Relaxed structures from a DFT study of B on Si's site at the Si core of the basal 90° Shockley partial in SiC (P63mc)

They can include metastable forms and reference structures, such as a clean host or a free molecule. Learned potentials proposed many of the starting structures, and made any amorphous part.

The defect in the dipole's cell (BC448Si447, net moment 1 μB), relaxed in r2SCAN:
896
Lattice="19.5527 -20.1928 -1.5565 17.7566 20.1928 1.5522 0 0 12.3107" pbc="T T T"
Si 8.972 -2.387 -0.184
C 8.887 -5.507 -0.063
C 17.592 -17.957 -0.02
Si 19.381 -17.338 -0.013
C 19.463 -15.446 -0.014
Si 15.954 -14.785 -0.018
Si 21.25 -14.823 -0.013
C 15.977 -12.898 -0.015
C 21.287 -12.922 -0.014
Si 14.212 -12.27 -0.015
Si 19.516 -12.287 -0.013
Si 24.855 -12.311 -0.019
C 14.206 -10.398 -0.014
C 19.52 -10.396 -0.011
C 24.864 -10.4 -0.013
Si 12.43 -9.79 -0.016
Si 17.742 -9.765 -0.011
Si 23.08 -9.761 -0.01
Si 28.431 -9.754 -0.014
C 12.41 -7.916 -0.02
C 17.716 -7.873 -0.009
C 23.067 -7.854 -0.005
C 28.435 -7.822 -0.006
Si 8.881 -7.356 -0.036
Si 14.168 -7.282 -0.012
Si 19.484 -7.244 -0.006
Si 24.846 -7.21 -0.005
Si 30.221 -7.178 -0.009
C 14.126 -5.405 -0.006
C 19.429 -5.355 -0.001
C 24.809 -5.306 0.001
C 30.234 -5.244 -0.006
Si 10.641 -4.888 -0.018
Si 5.406 -4.816 -0.022
Si 15.87 -4.748 -0.002
Si 21.193 -4.714 -0.001
Si 32.058 -4.656 -0.008
Si 26.591 -4.641 0.015
C 10.65 -3.056 -0.007
C 5.487 -2.929 -0.02
C 15.771 -2.857 0.008
C 21.08 -2.819 0.001
C 26.507 -2.738 0.042
C 32.126 -2.747 -0.009
Si 13.987 -2.253 0.008
Si 3.787 -2.24 0.009
Si 19.264 -2.203 0.005
Si 24.642 -2.148 0.017
Si 30.333 -2.015 0.016
C 13.787 -0.365 0.032
C 19.066 -0.318 0.011
C 24.384 -0.268 0.037
C 36.015 -0.298 -0.014
Si 22.573 0.341 0.026
Si 27.718 0.528 0.045
C 4.054 -0.347 0.068
C 30.664 -0.119 0.063
Si 5.932 0.242 0.121
Si 11.993 0.23 0.074
Si 9.407 0.205 1.203
C 8.069 -3.03 1.363
C 8.972 2.096 1.414
C 20.238 -17.979 1.529
C 22.125 -15.466 1.527
C 16.816 -15.425 1.521
Si 23.925 -14.852 1.521
Si 18.593 -14.804 1.524
C 13.332 -12.881 1.522
C 18.627 -12.91 1.525
C 23.956 -12.94 1.522
Si 16.861 -12.279 1.525
Si 22.18 -12.298 1.525
C 11.551 -10.412 1.523
C 16.86 -10.397 1.526
C 22.189 -10.399 1.528
C 27.539 -10.405 1.524
Si 9.774 -9.812 1.521
Si 15.085 -9.774 1.526
Si 20.406 -9.765 1.529
Si 25.758 -9.756 1.527
C 9.763 -7.946 1.51
C 15.06 -7.892 1.526
C 20.384 -7.866 1.533
C 25.754 -7.836 1.534
Si 11.527 -7.326 1.525
Si 16.82 -7.257 1.531
Si 22.159 -7.234 1.534
Si 27.538 -7.181 1.536
C 6.254 -5.46 1.515
C 11.506 -5.465 1.53
C 16.767 -5.372 1.536
C 22.106 -5.341 1.539
C 27.525 -5.26 1.548
Si 8.026 -4.88 1.457
Si 13.238 -4.787 1.532
Si 18.521 -4.729 1.538
Si 23.878 -4.693 1.542
Si 29.324 -4.586 1.532
C 2.885 -2.872 1.54
C 13.165 -2.896 1.546
C 18.409 -2.836 1.544
C 23.764 -2.799 1.548
C 29.313 -2.63 1.528
Si 6.37 -2.36 1.526
Si 11.394 -2.311 1.528
Si 16.608 -2.217 1.548
Si 21.934 -2.189 1.546
Si 33.108 -2.15 1.521
C 1.345 -0.316 1.547
C 21.712 -0.306 1.547
C 33.391 -0.263 1.499
Si 19.909 0.322 1.549
Si 35.179 0.345 1.522
B 30.368 0.628 1.47
C 3.358 2.193 1.548
C 30.144 2.228 1.526
Si 5.186 2.796 1.543
Si 10.757 2.76 1.517
Si 31.896 2.921 1.527
C 5.254 4.697 1.535
C 10.692 4.663 1.533
C 16.074 4.714 1.547
C 21.41 4.738 1.549
C 31.937 4.797 1.532
Si 7.061 5.309 1.509
Si 12.474 5.32 1.542
Si 17.845 5.354 1.547
Si 28.442 5.452 1.537
C 7.08 7.231 1.528
C 12.446 7.233 1.543
C 17.801 7.25 1.546
C 23.127 7.266 1.546
C 28.433 7.317 1.537
Si 10.657 7.861 1.539
Si 16.016 7.873 1.545
Si 21.349 7.878 1.545
Si 26.657 7.908 1.542
C 10.657 9.781 1.543
C 16.006 9.77 1.545
C 21.332 9.758 1.543
C 26.646 9.77 1.535
Si 14.228 10.412 1.545
Si 19.56 10.393 1.544
Si 24.869 10.376 1.539
C 24.865 12.245 1.534
C 14.245 12.321 1.548
C 19.57 12.285 1.544
Si 16.036 12.936 1.546
Si 21.346 12.895 1.541
C 16.087 14.831 1.548
C 21.386 14.778 1.542
Si 17.885 15.452 1.548
Si 16.25 18.001 1.549
Si 27.409 -2.075 1.584
C 11.156 -0.42 1.595
C 16.396 -0.331 1.565
Si 3.153 0.302 1.565
Si 14.574 0.286 1.588
Si 25.241 0.386 1.581
C 14.388 2.18 1.554
C 19.743 2.214 1.55
C 25.011 2.265 1.564
Si 16.162 2.822 1.551
Si 21.491 2.853 1.551
Si 26.716 2.959 1.578
C 26.686 4.822 1.556
Si 23.164 5.382 1.551
C 17.998 17.348 1.553
C 27.137 -0.193 1.685
C 6.745 -0.525 1.757
C 8.277 -0.528 2.471
C 30.748 -0.14 2.836
Si 8.806 -2.359 2.906
Si 8.881 -7.344 3.044
C 8.876 -5.483 3.02
Si 30.353 -2.027 3.009
Si 32.553 0.391 3.015
Si 7.946 2.72 2.972
C 7.959 4.643 3.027
C 17.579 -17.96 3.058
Si 19.372 -17.34 3.064
C 19.458 -15.447 3.063
Si 15.954 -14.781 3.061
Si 21.246 -14.824 3.064
C 15.979 -12.897 3.063
C 21.284 -12.922 3.064
Si 14.212 -12.276 3.064
Si 19.514 -12.288 3.065
Si 24.857 -12.313 3.059
C 14.207 -10.403 3.064
C 19.519 -10.398 3.068
C 24.865 -10.401 3.066
Si 12.432 -9.796 3.061
Si 17.741 -9.767 3.067
Si 23.081 -9.763 3.068
Si 28.431 -9.753 3.065
C 12.416 -7.927 3.058
C 17.715 -7.875 3.07
C 23.066 -7.855 3.073
C 28.435 -7.822 3.074
Si 14.17 -7.283 3.064
Si 19.483 -7.245 3.072
Si 24.846 -7.211 3.074
Si 30.221 -7.179 3.068
C 14.129 -5.406 3.067
C 19.426 -5.356 3.078
C 24.807 -5.309 3.081
C 30.234 -5.247 3.068
Si 5.406 -4.821 3.064
Si 10.615 -4.832 3.05
Si 15.87 -4.746 3.075
Si 21.19 -4.716 3.08
Si 32.06 -4.661 3.066
Si 26.589 -4.64 3.09
C 5.493 -2.943 3.072
C 10.573 -2.937 3.058
C 15.768 -2.853 3.084
C 21.073 -2.823 3.085
C 32.134 -2.757 3.058
C 26.5 -2.735 3.112
Si 3.782 -2.25 3.079
Si 13.978 -2.247 3.09
Si 19.26 -2.203 3.084
Si 24.633 -2.157 3.09
C 3.972 -0.351 3.108
C 13.702 -0.364 3.145
C 19.053 -0.318 3.082
C 24.358 -0.279 3.078
C 36.007 -0.297 3.073
Si 5.766 0.239 3.145
Si 0.508 0.323 3.091
Si 17.253 0.31 3.092
Si 22.546 0.34 3.08
C 6.072 2.13 3.066
C 11.667 2.122 3.089
C 17.079 2.204 3.088
C 22.38 2.231 3.088
C 32.725 2.275 3.063
C 27.561 2.385 3.133
Si 2.493 2.83 3.09
Si 13.459 2.785 3.093
Si 18.837 2.839 3.086
Si 24.117 2.88 3.097
Si 34.499 2.881 3.069
Si 29.312 2.972 3.062
C 13.382 4.684 3.084
C 18.75 4.727 3.085
C 24.054 4.763 3.089
C 29.319 4.833 3.062
Si 9.763 5.282 3.067
Si 15.163 5.338 3.086
Si 20.511 5.366 3.085
Si 25.8 5.424 3.092
Si 31.08 5.439 3.072
C 9.761 7.213 3.076
C 15.124 7.243 3.084
C 20.468 7.255 3.083
C 25.778 7.295 3.082
Si 7.98 7.866 3.07
Si 13.335 7.868 3.083
Si 18.688 7.876 3.083
Si 24.002 7.891 3.082
Si 29.315 7.917 3.076
C 13.33 9.777 3.084
C 18.673 9.764 3.083
C 23.986 9.76 3.078
Si 11.55 10.433 3.082
Si 16.899 10.402 3.083
Si 22.214 10.383 3.081
C 16.916 12.301 3.084
C 22.216 12.265 3.079
C 11.56 12.362 3.085
Si 18.698 12.918 3.083
Si 23.989 12.863 3.073
Si 13.358 12.97 3.084
C 18.749 14.808 3.085
C 13.396 14.876 3.084
Si 20.535 15.426 3.083
Si 15.211 15.478 3.085
C 15.317 17.376 3.085
Si 18.907 17.98 3.092
Si 11.823 0.221 3.19
Si 27.774 0.547 3.366
Si 8.34 0.213 4.294
Si 29.93 0.539 4.38
C 8.055 -3.009 4.497
C 8.8 2.082 4.503
C 20.233 -17.978 4.602
C 22.123 -15.466 4.601
C 16.809 -15.432 4.599
Si 23.923 -14.851 4.596
Si 18.588 -14.809 4.603
C 13.327 -12.89 4.601
C 18.625 -12.913 4.604
C 23.956 -12.94 4.597
Si 16.859 -12.28 4.604
Si 22.18 -12.298 4.603
C 11.551 -10.413 4.599
C 16.859 -10.397 4.605
C 22.189 -10.398 4.607
C 27.539 -10.407 4.6
Si 9.774 -9.813 4.595
Si 15.084 -9.773 4.603
Si 20.407 -9.764 4.607
Si 25.759 -9.755 4.605
C 9.764 -7.949 4.582
C 15.059 -7.89 4.604
C 20.385 -7.865 4.611
C 25.755 -7.833 4.612
Si 11.526 -7.324 4.588
Si 16.82 -7.256 4.608
Si 22.161 -7.231 4.613
Si 27.539 -7.177 4.617
C 6.254 -5.466 4.596
C 11.504 -5.459 4.583
C 16.766 -5.371 4.614
C 22.11 -5.337 4.619
C 27.524 -5.246 4.629
Si 8.018 -4.871 4.556
Si 13.245 -4.797 4.606
Si 18.52 -4.728 4.617
Si 23.884 -4.687 4.624
Si 29.323 -4.58 4.6
C 2.886 -2.867 4.62
C 13.18 -2.917 4.617
C 18.407 -2.835 4.624
C 23.775 -2.791 4.635
C 29.315 -2.593 4.586
Si 11.413 -2.364 4.629
Si 6.374 -2.301 4.608
Si 16.609 -2.217 4.624
Si 21.931 -2.183 4.626
Si 33.099 -2.16 4.593
C 1.359 -0.317 4.639
C 16.409 -0.33 4.632
C 21.681 -0.302 4.608
C 33.33 -0.269 4.579
Si 14.599 0.288 4.646
Si 19.89 0.322 4.619
Si 35.148 0.344 4.602
Si 25.1 0.365 4.646
C 3.372 2.187 4.632
C 14.404 2.182 4.628
C 19.732 2.216 4.624
C 24.976 2.265 4.645
C 30.136 2.375 4.602
Si 10.688 2.687 4.601
Si 5.206 2.781 4.627
Si 16.169 2.825 4.627
Si 21.479 2.856 4.622
Si 31.891 2.934 4.604
C 10.66 4.623 4.612
C 5.261 4.687 4.615
C 16.079 4.715 4.624
C 21.405 4.741 4.623
C 26.675 4.823 4.638
C 31.944 4.806 4.61
Si 7.068 5.295 4.588
Si 12.457 5.3 4.619
Si 17.848 5.355 4.624
Si 23.157 5.395 4.62
Si 28.439 5.434 4.615
C 7.083 7.223 4.605
C 12.438 7.222 4.62
C 17.803 7.251 4.623
C 23.124 7.274 4.618
C 28.434 7.305 4.614
Si 10.655 7.861 4.616
Si 16.017 7.874 4.622
Si 21.347 7.881 4.621
Si 26.658 7.904 4.618
C 10.657 9.782 4.619
C 16.006 9.77 4.622
C 21.33 9.759 4.62
C 26.646 9.766 4.612
Si 14.228 10.414 4.621
Si 19.559 10.393 4.621
Si 24.87 10.377 4.615
C 24.866 12.249 4.611
C 14.245 12.324 4.621
C 19.569 12.284 4.622
Si 16.036 12.937 4.622
Si 21.345 12.894 4.619
C 16.087 14.832 4.623
C 21.385 14.776 4.62
Si 17.885 15.453 4.624
C 17.997 17.351 4.629
Si 16.246 18.001 4.625
Si 27.355 -2.061 4.668
C 6.594 -0.404 4.687
Si 3.18 0.297 4.665
Si 26.688 2.963 4.661
C 11.026 -0.533 4.84
C 26.875 -0.228 4.801
C 9.483 -0.555 5.514
Si 8.972 -2.387 5.971
C 30.623 -0.207 6.026
C 17.581 -17.962 6.132
Si 19.373 -17.342 6.14
C 19.46 -15.449 6.14
Si 15.946 -14.792 6.138
Si 21.248 -14.825 6.142
C 15.974 -12.903 6.141
C 21.286 -12.923 6.142
Si 14.21 -12.273 6.139
Si 19.515 -12.289 6.142
Si 24.855 -12.311 6.136
C 14.205 -10.4 6.14
C 19.52 -10.397 6.145
C 24.865 -10.4 6.143
Si 12.429 -9.791 6.138
Si 17.742 -9.765 6.144
Si 23.082 -9.759 6.145
Si 28.432 -9.757 6.141
C 12.409 -7.917 6.135
C 17.716 -7.873 6.147
C 28.438 -7.829 6.148
Si 8.881 -7.357 6.119
Si 14.168 -7.282 6.143
Si 19.484 -7.243 6.15
Si 30.226 -7.192 6.136
C 8.887 -5.507 6.092
C 14.126 -5.405 6.149
C 30.247 -5.273 6.128
Si 10.641 -4.888 6.137
Si 5.405 -4.816 6.133
Si 32.068 -4.676 6.139
C 10.651 -3.056 6.148
C 5.487 -2.929 6.136
C 32.147 -2.772 6.13
Si 30.358 -2.096 6.11
C 24.223 -0.275 6.146
C 35.995 -0.299 6.139
Si 32.478 0.38 6.103
C 11.694 2.123 6.145
C 32.701 2.262 6.141
Si 7.957 2.723 6.091
Si 34.484 2.871 6.149
C 7.963 4.646 6.126
Si 9.764 5.286 6.146
Si 7.98 7.865 6.147
C 23.07 -7.849 6.151
Si 24.852 -7.204 6.153
C 19.427 -5.354 6.155
C 24.82 -5.294 6.162
Si 15.87 -4.748 6.154
Si 21.191 -4.712 6.158
Si 26.608 -4.621 6.188
C 15.772 -2.856 6.164
C 21.072 -2.818 6.165
C 26.55 -2.687 6.246
Si 13.987 -2.253 6.163
Si 3.786 -2.24 6.164
Si 19.258 -2.2 6.164
Si 24.628 -2.129 6.188
C 13.789 -0.364 6.189
C 4.054 -0.348 6.224
C 19.053 -0.314 6.17
Si 11.994 0.23 6.23
Si 0.492 0.323 6.161
Si 17.244 0.311 6.177
Si 22.485 0.342 6.155
C 6.103 2.139 6.183
C 17.076 2.204 6.169
C 22.356 2.238 6.162
C 27.523 2.351 6.215
Si 2.488 2.832 6.164
Si 13.472 2.797 6.158
Si 18.836 2.838 6.167
Si 24.078 2.923 6.16
Si 29.275 2.94 6.16
C 13.388 4.691 6.159
C 18.75 4.726 6.164
C 24.04 4.792 6.158
C 29.303 4.814 6.157
Si 15.166 5.341 6.161
Si 20.512 5.366 6.164
Si 25.793 5.436 6.171
Si 31.07 5.425 6.151
C 9.762 7.215 6.153
C 15.127 7.244 6.161
C 20.47 7.256 6.162
C 25.776 7.303 6.16
Si 13.336 7.867 6.157
Si 18.688 7.876 6.162
Si 24 7.893 6.159
Si 29.315 7.916 6.152
C 13.332 9.775 6.158
C 18.673 9.764 6.161
C 23.985 9.761 6.155
Si 11.552 10.428 6.157
Si 16.898 10.402 6.161
Si 22.213 10.384 6.158
C 16.914 12.302 6.161
C 22.216 12.265 6.157
C 11.565 12.351 6.157
Si 18.697 12.919 6.161
Si 23.99 12.86 6.152
Si 13.36 12.965 6.159
C 18.748 14.81 6.162
C 13.4 14.868 6.157
Si 20.535 15.428 6.162
Si 15.211 15.477 6.16
C 15.313 17.376 6.159
Si 18.908 17.98 6.172
Si 5.933 0.242 6.277
Si 27.169 0.537 6.509
Si 9.407 0.205 7.359
C 8.069 -3.03 7.518
Si 8.026 -4.88 7.612
C 33.337 -0.271 7.645
Si 25.085 0.525 7.586
C 8.972 2.096 7.569
C 20.236 -17.98 7.682
C 22.125 -15.467 7.682
C 16.814 -15.428 7.676
Si 23.924 -14.852 7.676
Si 18.591 -14.806 7.678
C 13.332 -12.879 7.678
C 18.627 -12.911 7.68
C 23.956 -12.94 7.677
Si 16.861 -12.278 7.678
Si 22.181 -12.297 7.68
C 11.55 -10.411 7.678
C 16.86 -10.396 7.68
C 22.19 -10.397 7.683
C 27.54 -10.407 7.679
Si 9.773 -9.811 7.676
Si 15.084 -9.774 7.68
Si 20.407 -9.763 7.684
Si 25.759 -9.756 7.682
C 9.763 -7.946 7.665
C 15.06 -7.892 7.681
C 20.386 -7.864 7.688
C 25.758 -7.835 7.689
Si 11.527 -7.326 7.68
Si 16.82 -7.256 7.686
Si 22.162 -7.23 7.69
Si 27.544 -7.187 7.69
C 6.254 -5.46 7.67
C 11.506 -5.465 7.685
C 16.767 -5.371 7.692
C 22.11 -5.336 7.696
C 27.549 -5.268 7.701
Si 13.238 -4.786 7.687
Si 18.52 -4.727 7.695
Si 23.883 -4.683 7.699
Si 29.375 -4.646 7.686
C 2.881 -2.872 7.694
C 13.165 -2.895 7.701
C 18.407 -2.833 7.703
C 23.765 -2.79 7.71
C 29.447 -2.75 7.684
Si 6.37 -2.36 7.681
Si 11.394 -2.311 7.684
Si 16.608 -2.216 7.706
Si 21.931 -2.18 7.705
Si 33.101 -2.164 7.676
C 1.339 -0.317 7.7
C 16.398 -0.33 7.727
C 21.691 -0.298 7.712
Si 3.15 0.301 7.719
Si 14.575 0.286 7.746
Si 19.898 0.325 7.713
Si 35.148 0.341 7.672
Si 29.932 0.397 7.659
C 3.356 2.193 7.703
C 14.39 2.18 7.711
C 19.735 2.217 7.708
C 30.095 2.288 7.695
C 24.923 2.379 7.713
Si 5.186 2.796 7.698
Si 10.757 2.76 7.673
Si 16.163 2.822 7.708
Si 21.481 2.858 7.706
Si 31.866 2.898 7.687
Si 26.672 2.992 7.742
C 5.253 4.697 7.69
C 10.693 4.663 7.688
C 16.075 4.714 7.703
C 21.407 4.742 7.706
C 26.674 4.846 7.718
C 31.929 4.783 7.69
Si 7.061 5.309 7.664
Si 12.475 5.32 7.697
Si 17.847 5.353 7.704
Si 23.158 5.395 7.708
Si 28.435 5.456 7.692
C 7.08 7.231 7.683
C 12.447 7.232 7.698
C 17.803 7.25 7.701
C 23.125 7.275 7.701
C 28.432 7.32 7.691
Si 10.658 7.861 7.694
Si 16.017 7.873 7.701
Si 21.348 7.881 7.701
Si 26.656 7.911 7.697
C 10.659 9.781 7.697
C 16.006 9.769 7.7
C 21.33 9.76 7.698
C 26.645 9.772 7.69
Si 14.227 10.411 7.698
Si 19.559 10.394 7.699
Si 24.868 10.376 7.694
C 24.864 12.245 7.689
C 14.244 12.321 7.699
C 19.569 12.286 7.699
Si 16.034 12.936 7.7
Si 21.345 12.895 7.697
C 16.085 14.832 7.7
C 21.385 14.778 7.697
Si 17.883 15.452 7.701
C 17.992 17.35 7.706
Si 16.241 17.999 7.7
Si 27.652 -2.096 7.751
C 11.157 -0.42 7.751
C 6.745 -0.525 7.913
C 28.167 -0.244 7.852
C 8.277 -0.528 8.626
Si 8.806 -2.359 9.061
Si 7.946 2.72 9.127
C 17.586 -17.958 9.211
Si 19.375 -17.339 9.218
C 19.46 -15.446 9.218
Si 15.961 -14.774 9.215
Si 21.247 -14.823 9.219
C 15.983 -12.891 9.218
C 21.285 -12.921 9.219
Si 14.215 -12.271 9.217
Si 19.515 -12.287 9.219
Si 24.857 -12.313 9.214
C 14.208 -10.4 9.219
C 19.52 -10.396 9.222
C 24.866 -10.401 9.22
Si 12.432 -9.795 9.217
Si 17.741 -9.766 9.221
Si 23.083 -9.76 9.223
Si 28.432 -9.756 9.22
C 12.416 -7.926 9.214
C 17.716 -7.874 9.224
C 23.071 -7.85 9.227
C 28.438 -7.828 9.229
Si 8.881 -7.343 9.2
Si 14.17 -7.283 9.219
Si 19.484 -7.243 9.227
Si 24.853 -7.204 9.228
Si 30.227 -7.192 9.233
C 8.876 -5.482 9.175
C 14.129 -5.406 9.222
C 19.428 -5.354 9.233
C 24.823 -5.295 9.232
C 30.25 -5.272 9.243
Si 5.406 -4.821 9.219
Si 10.615 -4.832 9.205
Si 15.869 -4.746 9.231
Si 21.192 -4.712 9.235
Si 32.076 -4.682 9.229
Si 26.612 -4.625 9.227
C 5.492 -2.943 9.227
C 10.573 -2.937 9.213
C 15.767 -2.853 9.241
C 21.074 -2.819 9.243
C 32.168 -2.787 9.232
C 26.562 -2.698 9.222
Si 3.781 -2.25 9.233
Si 13.977 -2.247 9.246
Si 19.262 -2.202 9.243
Si 24.675 -2.125 9.213
Si 30.398 -2.092 9.229
C 35.993 -0.298 9.221
C 24.409 -0.243 9.189
C 30.795 -0.229 9.198
Si 0.501 0.322 9.242
Si 22.57 0.351 9.226
Si 32.547 0.372 9.207
C 6.072 2.13 9.221
C 11.667 2.122 9.244
C 17.082 2.204 9.247
C 22.37 2.239 9.249
C 32.72 2.263 9.219
Si 2.492 2.83 9.244
Si 13.459 2.785 9.249
Si 18.84 2.839 9.247
Si 34.494 2.875 9.223
Si 29.294 3 9.231
C 7.959 4.644 9.182
C 13.383 4.685 9.239
C 18.752 4.727 9.244
C 29.312 4.853 9.226
Si 9.763 5.283 9.222
Si 15.163 5.338 9.242
Si 20.514 5.366 9.245
Si 31.08 5.44 9.228
C 9.762 7.213 9.232
C 15.125 7.242 9.24
C 20.47 7.256 9.241
C 25.777 7.308 9.24
Si 7.98 7.865 9.226
Si 13.336 7.867 9.239
Si 18.689 7.876 9.24
Si 24 7.894 9.241
Si 29.315 7.918 9.231
C 13.331 9.776 9.239
C 18.673 9.764 9.238
C 23.984 9.762 9.235
Si 11.551 10.429 9.237
Si 16.898 10.402 9.239
Si 22.212 10.385 9.236
C 16.913 12.302 9.239
C 22.215 12.266 9.235
C 11.562 12.356 9.24
Si 18.696 12.918 9.239
Si 23.989 12.864 9.228
Si 13.359 12.963 9.239
C 18.746 14.809 9.24
C 13.4 14.863 9.238
Si 20.533 15.426 9.238
Si 15.211 15.475 9.24
C 15.314 17.374 9.239
Si 18.902 17.98 9.246
C 3.971 -0.351 9.261
C 13.701 -0.364 9.301
C 19.064 -0.316 9.253
Si 5.766 0.239 9.3
Si 11.823 0.221 9.346
Si 17.258 0.311 9.256
C 27.544 2.379 9.278
Si 24.088 2.921 9.264
C 24.044 4.792 9.258
Si 25.794 5.442 9.254
Si 27.877 0.56 9.526
Si 8.34 0.213 10.449
C 9.764 -7.948 10.738
Si 11.526 -7.324 10.744
C 11.504 -5.459 10.738
Si 8.018 -4.87 10.711
C 8.055 -3.009 10.652
Si 29.949 0.568 10.71
C 8.799 2.082 10.659
Si 7.068 5.295 10.744
C 20.237 -17.976 10.757
C 22.125 -15.464 10.756
C 16.818 -15.424 10.755
Si 18.595 -14.804 10.758
Si 23.924 -14.85 10.751
C 13.332 -12.879 10.756
C 18.629 -12.909 10.759
C 23.956 -12.939 10.752
Si 16.862 -12.277 10.758
Si 22.181 -12.297 10.757
C 11.551 -10.411 10.756
C 16.86 -10.395 10.761
C 22.189 -10.398 10.76
C 27.539 -10.407 10.757
Si 9.774 -9.812 10.752
Si 15.085 -9.772 10.758
Si 20.408 -9.763 10.761
Si 25.759 -9.755 10.76
C 15.059 -7.889 10.76
C 20.387 -7.863 10.765
C 25.756 -7.833 10.766
Si 16.82 -7.256 10.763
Si 22.163 -7.229 10.767
Si 27.54 -7.177 10.767
C 6.254 -5.466 10.752
C 16.766 -5.371 10.769
C 22.115 -5.333 10.771
C 27.528 -5.246 10.776
Si 13.244 -4.798 10.761
Si 18.52 -4.728 10.772
Si 23.891 -4.679 10.769
Si 29.329 -4.578 10.771
C 2.886 -2.867 10.774
C 13.179 -2.917 10.773
C 18.407 -2.836 10.779
C 23.796 -2.775 10.766
C 29.326 -2.585 10.771
Si 11.413 -2.364 10.784
Si 6.374 -2.301 10.763
Si 16.609 -2.218 10.78
Si 21.951 -2.182 10.775
Si 33.107 -2.16 10.766
Si 27.371 -2.077 10.808
C 6.593 -0.404 10.842
C 1.359 -0.317 10.79
C 16.41 -0.331 10.789
C 21.748 -0.298 10.781
C 33.357 -0.27 10.756
Si 3.18 0.297 10.818
Si 14.6 0.288 10.802
Si 19.923 0.324 10.785
Si 35.161 0.344 10.766
Si 25.159 0.384 10.781
C 3.372 2.188 10.786
C 14.405 2.182 10.784
C 19.742 2.215 10.787
C 24.989 2.274 10.788
C 30.164 2.411 10.756
Si 10.688 2.687 10.756
Si 5.206 2.781 10.781
Si 16.17 2.825 10.783
Si 21.489 2.853 10.791
Si 31.911 2.947 10.758
Si 26.695 2.978 10.807
C 10.659 4.623 10.767
C 5.261 4.687 10.77
C 16.079 4.715 10.78
C 21.409 4.739 10.786
C 26.679 4.834 10.791
C 31.955 4.818 10.765
Si 12.457 5.3 10.774
Si 17.849 5.355 10.781
Si 23.16 5.394 10.793
Si 28.442 5.446 10.778
C 7.083 7.223 10.76
C 12.439 7.221 10.775
C 17.803 7.251 10.779
C 23.125 7.274 10.784
C 28.434 7.314 10.773
Si 10.656 7.861 10.772
Si 16.017 7.874 10.778
Si 21.348 7.881 10.78
Si 26.658 7.908 10.777
C 10.658 9.781 10.776
C 16.006 9.77 10.777
C 21.33 9.76 10.776
C 26.646 9.769 10.769
Si 14.228 10.414 10.778
Si 19.559 10.393 10.777
Si 24.87 10.378 10.772
C 24.866 12.25 10.766
C 14.244 12.323 10.78
C 19.569 12.285 10.777
Si 16.035 12.937 10.779
Si 21.344 12.894 10.775
C 16.085 14.832 10.78
C 21.384 14.776 10.775
Si 17.883 15.453 10.78
C 17.993 17.352 10.785
Si 16.24 18 10.782
C 26.896 -0.247 10.857
C 11.025 -0.533 10.995
C 9.482 -0.555 11.67
Si 7.957 2.723 12.246
Si 0.503 0.324 12.317
Si 17.25 0.31 12.33
Si 32.537 0.397 12.289
C 6.103 2.139 12.338
C 11.694 2.123 12.3
C 17.079 2.203 12.325
C 22.387 2.231 12.329
C 32.729 2.279 12.298
C 27.569 2.377 12.338
Si 2.491 2.834 12.319
Si 13.471 2.797 12.313
Si 18.839 2.837 12.324
Si 24.123 2.881 12.333
Si 34.503 2.881 12.304
Si 29.325 2.961 12.313
C 7.962 4.646 12.282
C 13.387 4.691 12.314
C 18.75 4.725 12.321
C 24.056 4.764 12.328
C 29.321 4.83 12.318
Si 9.764 5.286 12.301
Si 15.165 5.341 12.316
Si 20.512 5.364 12.322
Si 25.8 5.429 12.33
Si 31.082 5.44 12.305
C 9.762 7.215 12.309
C 15.126 7.244 12.316
C 20.469 7.254 12.318
C 25.777 7.298 12.318
Si 7.98 7.866 12.303
Si 13.336 7.867 12.313
Si 18.688 7.876 12.318
Si 24.002 7.892 12.318
Si 29.316 7.92 12.31
C 13.332 9.775 12.315
C 18.673 9.764 12.316
C 23.986 9.761 12.312
Si 11.552 10.428 12.317
Si 16.898 10.402 12.317
Si 22.213 10.383 12.314
C 16.914 12.302 12.317
C 22.216 12.264 12.312
C 11.565 12.352 12.324
Si 18.697 12.918 12.316
Si 23.99 12.861 12.307
Si 13.36 12.965 12.322
C 18.748 14.81 12.318
C 13.401 14.867 12.327
Si 20.535 15.428 12.317
Si 15.213 15.476 12.322
C 15.319 17.374 12.325
Si 18.908 17.981 12.327
